Relaxed surfaces of PrClO (P4/nmm)

Miller indices refer to the conventional cell with roughly a = 4.1 Å, c = 6.8 Å. A slab's termination, or an adsorbate's site, needn't be the most stable one. Unless it was free, the lattice is the bulk crystal's, which may come from another functional.

A (001) slab (4 Cl, 4 O and 4 Pr atoms), relaxed in r2SCAN+rVV10:
12
Lattice="4.0746 0 0 0 4.0746 0 0 0 27.4226" pbc="T T F"
Cl 3.056 3.056 7.704
Pr 1.019 1.019 9.113
O 3.056 1.019 10.311
O 1.019 3.056 10.311
Pr 3.056 3.056 11.508
Cl 1.019 1.019 12.84
Cl 3.056 3.056 14.583
Pr 1.019 1.019 15.915
O 3.056 1.019 17.111
O 1.019 3.056 17.111
Pr 3.056 3.056 18.31
Cl 1.019 1.019 19.718
